Relaxed point defects in LiInZn2Te4 (I-42m)

Each is one defect in a periodic cell, named by the atoms that it adds and removes. Nearby atoms may have rearranged, and its site needn't be the most stable one. Unless it was free, the lattice is the bulk crystal's, which may come from another functional.

In in place of one Zn atom (In17Li16Te64Zn31, charge +1), relaxed in r2SCAN+rVV10:
128
Lattice="12.426 12.426 0 -12.426 12.426 0 0 12.426 12.49" pbc="T T T"
Li -6.202 12.437 -0.001
Li 0 12.437 0.004
In -3.106 15.527 0.003
In 3.103 15.517 0.001
Li -0.004 18.649 0.001
Te -1.6 4.788 1.544
Te -10.821 13.848 1.549
Te -4.719 7.729 1.635
Te 1.51 7.731 1.643
Te -7.705 10.906 1.617
Te -1.506 10.92 1.635
Te 4.705 10.917 1.63
Te -4.702 13.929 1.645
Te 1.506 13.93 1.648
Te -7.708 17.134 1.639
Te -1.505 17.132 1.633
Te 4.703 17.132 1.628
Te -4.705 20.144 1.645
Te 1.507 20.14 1.647
Te -1.509 23.328 1.624
Te 7.71 13.931 1.651
Zn 3.155 6.272 3.084
Zn 0.002 9.332 3.121
Zn 6.206 9.314 3.11
Zn -3.103 12.424 3.126
Zn 3.107 12.422 3.118
Zn 9.272 12.354 3.075
Zn -6.201 15.521 3.125
Zn -0.005 15.528 3.122
Zn 6.189 15.535 3.122
In 12.415 15.519 3.121
Zn -3.102 18.634 3.118
Zn 3.109 18.633 3.124
Zn -0.014 21.722 3.119
Zn 6.207 21.741 3.131
Zn 9.259 18.681 3.163
Zn 3.171 24.802 3.158
Te -1.605 7.822 4.607
Te -4.619 10.826 4.596
Te 1.599 10.828 4.599
Te -7.807 14.023 4.615
Te -1.604 14.026 4.611
Te 4.608 14.024 4.61
Te -4.614 17.038 4.595
Te 1.598 17.037 4.594
Te 7.797 17.037 4.6
Te -1.606 20.233 4.613
Te 4.61 20.236 4.611
Te -7.807 20.251 4.625
Te -4.629 23.233 4.607
Te 1.597 23.241 4.586
Te -10.751 17.132 4.685
Te -1.695 26.351 4.705
Li -3.116 9.337 6.245
Li 3.103 9.341 6.244
In -0.007 12.418 6.24
In 6.201 12.416 6.242
Li -3.107 15.542 6.239
Li 3.105 15.545 6.237
In -6.205 18.627 6.246
In 0.003 18.628 6.239
Li -3.107 21.745 6.242
Li 3.109 21.751 6.243
Li 9.282 15.578 6.274
In 6.204 18.638 6.253
In 12.378 18.684 6.308
In 0.04 24.782 6.306
In 6.216 24.833 6.253
Li 3.137 27.933 6.275
Te -1.599 10.824 7.887
Te -4.614 14.027 7.872
Te 1.603 14.023 7.869
Te -7.813 17.045 7.891
Te -1.6 17.039 7.885
Te 4.613 17.034 7.888
Te -4.612 20.238 7.879
Te 1.599 20.239 7.872
Te 7.813 20.238 7.876
Te -10.814 20.256 7.892
Te -7.812 23.249 7.893
Te -1.614 23.228 7.91
Te 4.61 23.249 7.89
Te -4.613 26.44 7.875
Te 1.6 26.454 7.891
Te -1.605 29.454 7.908
Zn 0.005 15.528 9.343
Zn 3.098 12.422 9.357
Zn 6.226 15.535 9.357
Zn -3.107 18.636 9.358
Zn 3.109 18.645 9.354
Zn 9.302 18.639 9.378
Zn -6.21 21.741 9.367
Zn 0.01 21.731 9.376
Zn 6.215 21.742 9.365
Zn 12.421 21.75 9.374
Zn 3.109 24.84 9.377
Zn 9.305 24.84 9.352
Zn -3.114 24.85 9.378
Zn 6.207 27.948 9.359
Zn 0.002 27.952 9.392
Zn 3.101 31.056 9.377
Te -1.506 13.929 10.824
Te -4.728 17.144 10.84
Te 1.499 17.137 10.839
Te -7.722 20.143 10.839
Te -1.516 20.142 10.844
Te 4.705 20.143 10.84
Te -7.701 26.344 10.824
Te -1.512 26.353 10.849
Te 4.703 26.358 10.842
Te -1.508 32.567 10.841
Te -10.916 23.344 10.855
Te -4.711 23.342 10.857
Te 1.5 23.345 10.86
Te 7.714 23.346 10.854
Te -4.712 29.554 10.861
Te 1.502 29.558 10.863
In 3.165 15.571 12.423
In 9.262 27.907 12.426
Li -6.225 18.649 12.488
Li 0.037 18.682 12.458
Li 6.217 18.656 12.484
In -3.104 21.745 12.488
In 3.115 21.743 12.477
In 9.306 21.726 12.474
Li 12.385 24.83 12.453
Li 6.204 24.857 12.483
In 3.101 34.152 12.485

Li in place of one Zn atom (In16Li17Te64Zn31, charge -1), relaxed in r2SCAN+rVV10:
128
Lattice="12.426 12.426 0 -12.426 12.426 0 0 12.426 12.49" pbc="T T T"
Li 0.008 0.018 0.004
In -3.105 3.153 0.028
Li -6.216 6.232 0
Li -0.014 6.224 0.003
Li 6.205 6.218 0.001
In -9.322 9.322 -0.001
In 3.099 9.309 0.008
Li -6.218 12.441 -0.001
In -9.331 15.475 0.031
In -3.104 21.741 0.008
Te -1.525 4.75 1.616
Te -4.722 7.739 1.646
Te -7.704 10.906 1.632
Te -1.502 10.92 1.628
Te 4.711 10.924 1.63
Te -10.905 13.891 1.635
Te 1.511 13.936 1.646
Te 7.719 13.937 1.641
Te -7.723 17.131 1.629
Te -1.509 17.132 1.631
Te 4.707 17.136 1.635
Te -4.71 20.141 1.645
Te 1.503 20.15 1.643
Te -1.517 23.357 1.643
Te 1.517 7.71 1.66
Te -4.707 13.934 1.651
Li -0.005 3.109 3.118
Zn -3.088 6.227 3.079
Zn -0.006 9.304 3.124
Zn 6.207 9.317 3.125
Zn -9.331 12.414 3.081
Zn -3.102 12.419 3.12
Zn 3.118 12.428 3.127
Zn -6.235 15.534 3.123
Zn -0.005 15.531 3.123
Zn 6.225 15.531 3.124
Zn -3.109 18.636 3.126
Zn 3.108 18.644 3.121
Zn 6.208 21.745 3.123
Zn -0.003 21.76 3.124
Zn -9.305 18.625 3.171
Zn -3.116 24.863 3.165
Te -1.601 7.818 4.619
Te -4.613 10.826 4.602
Te 1.598 10.83 4.596
Te -7.829 14.019 4.603
Te -1.602 14.026 4.615
Te 4.615 14.032 4.618
Te -4.621 17.039 4.604
Te 1.594 17.044 4.601
Te -10.786 17.055 4.612
Te 7.824 17.053 4.586
Te -1.605 20.241 4.612
Te 4.606 20.244 4.616
Te -7.803 20.259 4.619
Te -4.633 23.238 4.6
Te 1.594 23.253 4.605
Te -1.641 26.433 4.62
Li -3.1 9.333 6.247
Li 3.106 9.337 6.248
In -6.22 12.427 6.236
In 0.004 12.419 6.25
Li -3.108 15.547 6.249
Li 3.105 15.547 6.249
Li 9.325 15.53 6.236
Li -9.324 15.56 6.242
In -12.376 18.626 6.215
In -6.22 18.636 6.248
In 6.216 18.626 6.235
Li -3.109 21.76 6.246
Li 3.097 21.763 6.245
In -6.207 24.846 6.248
In -0.054 24.85 6.215
In -0.007 18.636 6.25
Te -1.601 10.834 7.9
Te -4.616 14.027 7.879
Te 1.598 14.03 7.886
Te -7.814 17.04 7.895
Te -1.599 17.041 7.9
Te 4.616 17.043 7.894
Te -4.612 20.242 7.879
Te 1.602 20.237 7.884
Te 7.813 20.239 7.878
Te -10.828 20.257 7.886
Te -1.598 23.239 7.902
Te -7.813 23.258 7.894
Te 4.614 23.255 7.892
Te 1.585 26.439 7.858
Te -4.61 26.458 7.879
Te -1.585 29.48 7.872
Zn 0.003 27.957 9.343
Zn -3.106 12.439 9.382
Zn -6.213 15.536 9.366
Zn 0.001 15.531 9.392
Zn -9.328 18.646 9.361
Zn -3.119 18.637 9.376
Zn 3.094 18.624 9.381
Zn -12.419 21.746 9.371
Zn -6.211 21.746 9.37
Zn -0.002 21.742 9.372
Zn 6.216 21.744 9.368
Zn -3.111 24.846 9.361
Zn -9.32 24.854 9.378
Zn 3.086 24.858 9.354
Zn -6.209 27.952 9.366
Zn -3.1 31.055 9.355
Te -7.726 20.149 10.846
Te -1.508 20.146 10.843
Te 4.702 20.148 10.843
Te -7.711 26.365 10.835
Te -1.51 26.364 10.835
Te 4.697 26.359 10.836
Te -1.513 32.575 10.841
Te -1.526 13.951 10.862
Te -4.728 17.135 10.85
Te 1.515 17.12 10.877
Te 1.505 23.344 10.856
Te 7.716 23.347 10.859
Te -10.928 23.351 10.858
Te -4.711 23.352 10.86
Te -4.708 29.563 10.853
Te 1.502 29.559 10.85
In -3.11 21.737 12.487
Li -0.001 24.868 12.483
Li 6.213 24.875 12.488
In -3.112 27.948 12.485
In 3.107 27.958 12.485
Li -0.002 31.078 12.484

One Li vacancy (In16Li15Te64Zn32, charge -1), relaxed in r2SCAN+rVV10:
127
Lattice="12.426 12.426 0 -12.426 12.426 0 0 12.426 12.49" pbc="T T T"
Li 6.214 6.226 0
In 3.113 9.313 0.003
In -9.368 15.476 0.036
In -3.105 15.531 0.002
Li 0.005 18.67 0
In -3.05 21.789 0.038
Te -11.025 13.82 1.535
Te -1.38 23.465 1.51
Te -1.5 4.69 1.628
Te 1.512 7.72 1.646
Te -7.731 10.921 1.629
Te -1.504 10.919 1.631
Te 4.715 10.923 1.633
Te -4.704 13.935 1.646
Te 1.513 13.937 1.646
Te 7.745 13.937 1.642
Te -7.728 17.12 1.619
Te -1.501 17.139 1.633
Te 4.711 17.135 1.637
Te -4.688 20.16 1.633
Te 1.513 20.169 1.645
Te -4.7 7.723 1.651
Zn -3.086 6.198 3.111
Zn -6.226 9.331 3.112
Zn 0 9.317 3.125
Zn -3.101 12.427 3.125
Zn 3.114 12.424 3.126
Zn -9.367 12.468 3.065
Zn -12.38 15.475 3.066
Zn -6.227 15.535 3.12
Zn -0.003 15.533 3.125
Zn 6.225 15.518 3.111
Zn -9.308 18.627 3.119
Zn -3.105 18.648 3.123
Zn 3.1 18.652 3.111
Zn -6.202 21.741 3.122
Zn -0.048 21.804 3.065
Zn -3.037 24.809 3.06
Te -1.597 7.811 4.613
Te -4.615 10.83 4.599
Te 1.597 10.832 4.602
Te -7.824 14.023 4.6
Te -1.596 14.024 4.616
Te 4.617 14.027 4.613
Te -10.828 17.031 4.583
Te -4.615 17.041 4.594
Te 1.598 17.046 4.598
Te 7.815 17.041 4.595
Te -7.809 20.239 4.608
Te 4.613 20.243 4.611
Te -1.595 20.254 4.598
Te -4.598 23.263 4.579
Te 1.6 23.255 4.58
Te -1.597 26.454 4.594
Li 3.113 9.332 6.246
In -6.21 12.435 6.244
Li -9.315 15.548 6.238
Li -3.106 15.547 6.246
Li 9.332 15.539 6.236
In -12.406 18.634 6.245
In -6.21 18.633 6.243
In -0.014 18.633 6.243
In 6.217 18.634 6.244
Li -3.106 21.761 6.236
Li 3.101 21.769 6.236
In -6.21 24.83 6.243
In 0.003 24.847 6.218
Li -3.093 9.343 6.252
In 0.003 12.42 6.268
Li 3.1 15.538 6.251
Te -1.593 10.826 7.909
Te -4.597 14.024 7.89
Te 1.602 14.027 7.893
Te -7.807 17.042 7.894
Te -1.593 17.03 7.902
Te 4.617 17.042 7.893
Te -4.61 20.242 7.877
Te 1.602 20.238 7.874
Te 7.821 20.243 7.88
Te -10.823 20.255 7.891
Te -7.823 23.261 7.905
Te -1.591 23.259 7.885
Te 4.622 23.255 7.891
Te -4.612 26.452 7.874
Te 1.601 26.451 7.872
Te -1.592 29.471 7.891
Zn -3.05 12.469 9.422
Zn -6.196 15.536 9.368
Zn -0.04 15.474 9.421
Zn -9.317 18.649 9.368
Zn -3.114 18.628 9.365
Zn 3.092 18.626 9.377
Zn -6.22 21.741 9.365
Zn 0.004 21.743 9.362
Zn -12.367 21.802 9.427
Zn 6.235 21.758 9.38
Zn -9.384 24.804 9.425
Zn -3.11 24.85 9.363
Zn 3.105 24.852 9.364
Zn -6.22 27.945 9.376
Zn 0.008 27.958 9.365
Zn -3.093 31.078 9.38
Te -1.508 20.145 10.84
Te 4.705 20.149 10.837
Te -7.741 26.361 10.842
Te -1.509 26.362 10.842
Te 4.71 26.36 10.842
Te -1.503 32.593 10.845
Te -4.694 17.124 10.868
Te 1.506 17.115 10.858
Te -7.735 20.164 10.855
Te -4.711 23.348 10.855
Te 1.508 23.344 10.856
Te 7.741 23.346 10.861
Te -4.705 29.559 10.852
Te 1.508 29.563 10.857
Te -1.4 13.825 10.954
Te -11.034 23.459 10.982
In -3.054 15.48 12.449
Li 0.002 18.64 12.487
Li -6.211 18.656 12.485
In -3.108 21.739 12.484
In -9.368 21.792 12.452
Li -6.227 24.869 12.485
Li 0.003 24.866 12.488
Li 6.233 24.866 12.488
In 3.113 27.956 12.487
